Relaxed structures: P4/nmm CuMnAs(100) on Pmn21 Ag3AsS4(010)

2 cells of CuMnAs(100) on 1 of Ag3AsS4(010), with [001] along [001]; the film is strained by +4.6% and +2.3% in the plane and −3.8% along its normal. The learned potential PET-MAD placed the film on the substrate, for up to three pairs of terminations. DFT then relaxed up to 6 Å on each side of the interface, with the rest of the substrate held and the rest of the film rigid, and the same atoms of each slab alone.

The interface (24 Ag, 22 As, 14 Cu, 14 Mn and 32 S atoms), relaxed in r2SCAN+rVV10:
106
Lattice="6.5578 0 0 0 7.7247 0 0 0 53.76" pbc="T T F"
S 6.11 2.111 7.447
S 6.107 5.625 7.458
Ag 3.902 1.764 8.41
Ag 3.897 5.954 8.417
S 2.41 3.859 8.514
As 0.218 3.866 8.575
Ag 6.388 0.009 8.867
S 2.48 0.001 9.386
S 5.896 3.863 10.614
Ag 3.288 3.86 10.921
As 3.469 0 11.35
S 5.658 7.723 11.316
Ag 0.336 2.116 12.113
Ag 0.336 5.609 12.113
S 2.789 1.781 12.419
S 2.789 5.944 12.419
S 6.068 2.081 14.546
S 6.068 5.644 14.546
Ag 3.615 1.747 14.852
Ag 3.615 5.978 14.852
As 0.188 3.862 15.648
S 2.372 3.862 15.654
Ag 6.533 0 15.909
S 2.553 0 16.291
S 5.832 3.862 17.64
Ag 3.254 3.862 18.023
As 3.467 0 18.283
S 5.651 0 18.277
Ag 0.336 2.116 19.079
Ag 0.336 5.609 19.079
S 2.789 1.781 19.385
S 2.789 5.944 19.385
S 6.068 2.081 21.512
S 6.068 5.644 21.512
Ag 3.615 1.747 21.818
Ag 3.615 5.978 21.818
As 0.188 3.862 22.615
S 2.372 3.862 22.62
Ag 6.533 0 22.875
S 2.553 0 23.257
S 5.832 3.862 24.607
Ag 3.254 3.862 24.989
As 3.467 0 25.249
S 5.651 0 25.244
Ag 0.336 2.116 26.046
Ag 0.336 5.609 26.046
S 2.789 1.781 26.352
S 2.789 5.944 26.352
S 6.068 2.081 28.479
S 6.068 5.644 28.479
Ag 3.615 6.055 28.745
Ag 3.412 1.335 28.803
Ag 0.458 0.045 29.527
S 2.46 3.744 29.452
As 0.274 3.862 29.541
S 2.648 7.282 30.681
Ag 3.649 4.756 31.513
S 6.092 3.928 31.608
As 3.859 1.153 31.744
S 5.779 0.089 31.896
Ag 0.36 1.939 33.139
Ag 0.427 5.796 33.083
S 2.835 0.904 33.908
S 2.811 4.777 33.862
Mn 2.23 2.901 35.314
Mn 2.236 6.643 35.337
As 6.14 2.865 35.447
Cu 4.569 4.785 35.395
As 6.153 6.687 35.45
Cu 4.583 0.906 35.45
Mn 0.132 0.908 37.13
Cu 4.363 2.82 37.215
Mn 0.127 4.771 37.155
Cu 4.367 6.679 37.217
As 2.7 0.892 37.265
As 2.708 4.75 37.303
Cu 4.483 0.888 39.046
Mn 2.176 2.814 39.049
As 6.16 2.822 39.042
Mn 2.176 6.688 39.045
As 6.156 6.69 39.041
Cu 4.495 4.748 39.06
Mn 0.111 0.89 40.889
As 2.709 0.89 40.889
Cu 4.441 2.822 40.889
Mn 0.111 4.753 40.889
As 2.709 4.753 40.889
Cu 4.441 6.684 40.889
Cu 4.441 0.89 42.706
Mn 2.213 2.822 42.706
As 6.172 2.822 42.706
Cu 4.441 4.753 42.706
Mn 2.213 6.684 42.706
As 6.172 6.684 42.706
Mn 0.111 0.89 44.523
As 2.709 0.89 44.523
Cu 4.441 2.822 44.523
Mn 0.111 4.753 44.523
As 2.709 4.753 44.523
Cu 4.441 6.684 44.523
Cu 4.441 0.89 46.34
Mn 2.213 2.822 46.34
As 6.172 2.822 46.34
Cu 4.441 4.753 46.34
Mn 2.213 6.684 46.34
As 6.172 6.684 46.34

The strained slab of P4/nmm CuMnAs(100) alone (14 As, 14 Cu and 14 Mn atoms), relaxed in r2SCAN+rVV10:
42
Lattice="6.5578 0 0 0 7.7247 0 0 0 24" pbc="T T F"
As 6.05 2.814 6.38
As 6.05 6.676 6.38
Cu 4.642 0.882 6.764
Mn 1.931 2.814 6.85
Cu 4.642 4.745 6.764
Mn 1.931 6.676 6.85
Mn 0.159 0.883 8.274
As 2.76 0.883 8.296
Mn 0.159 4.745 8.274
As 2.76 4.745 8.296
Cu 4.508 2.814 8.396
Cu 4.508 6.676 8.396
Cu 4.479 0.883 10.182
Mn 2.201 2.814 10.164
As 6.206 2.814 10.184
Cu 4.479 4.745 10.182
Mn 2.201 6.676 10.164
As 6.206 6.676 10.184
Mn 0.124 0.883 12
As 2.723 0.883 12
Cu 4.454 2.814 12
Mn 0.124 4.745 12
As 2.723 4.745 12
Cu 4.454 6.676 12
Cu 4.454 0.883 13.817
Mn 2.226 2.814 13.817
As 6.186 2.814 13.817
Cu 4.454 4.745 13.817
Mn 2.226 6.676 13.817
As 6.186 6.676 13.817
Mn 0.124 0.883 15.634
As 2.723 0.883 15.634
Cu 4.454 2.814 15.634
Mn 0.124 4.745 15.634
As 2.723 4.745 15.634
Cu 4.454 6.676 15.634
Cu 4.454 0.883 17.451
Mn 2.226 2.814 17.451
As 6.186 2.814 17.451
Cu 4.454 4.745 17.451
Mn 2.226 6.676 17.451
As 6.186 6.676 17.451
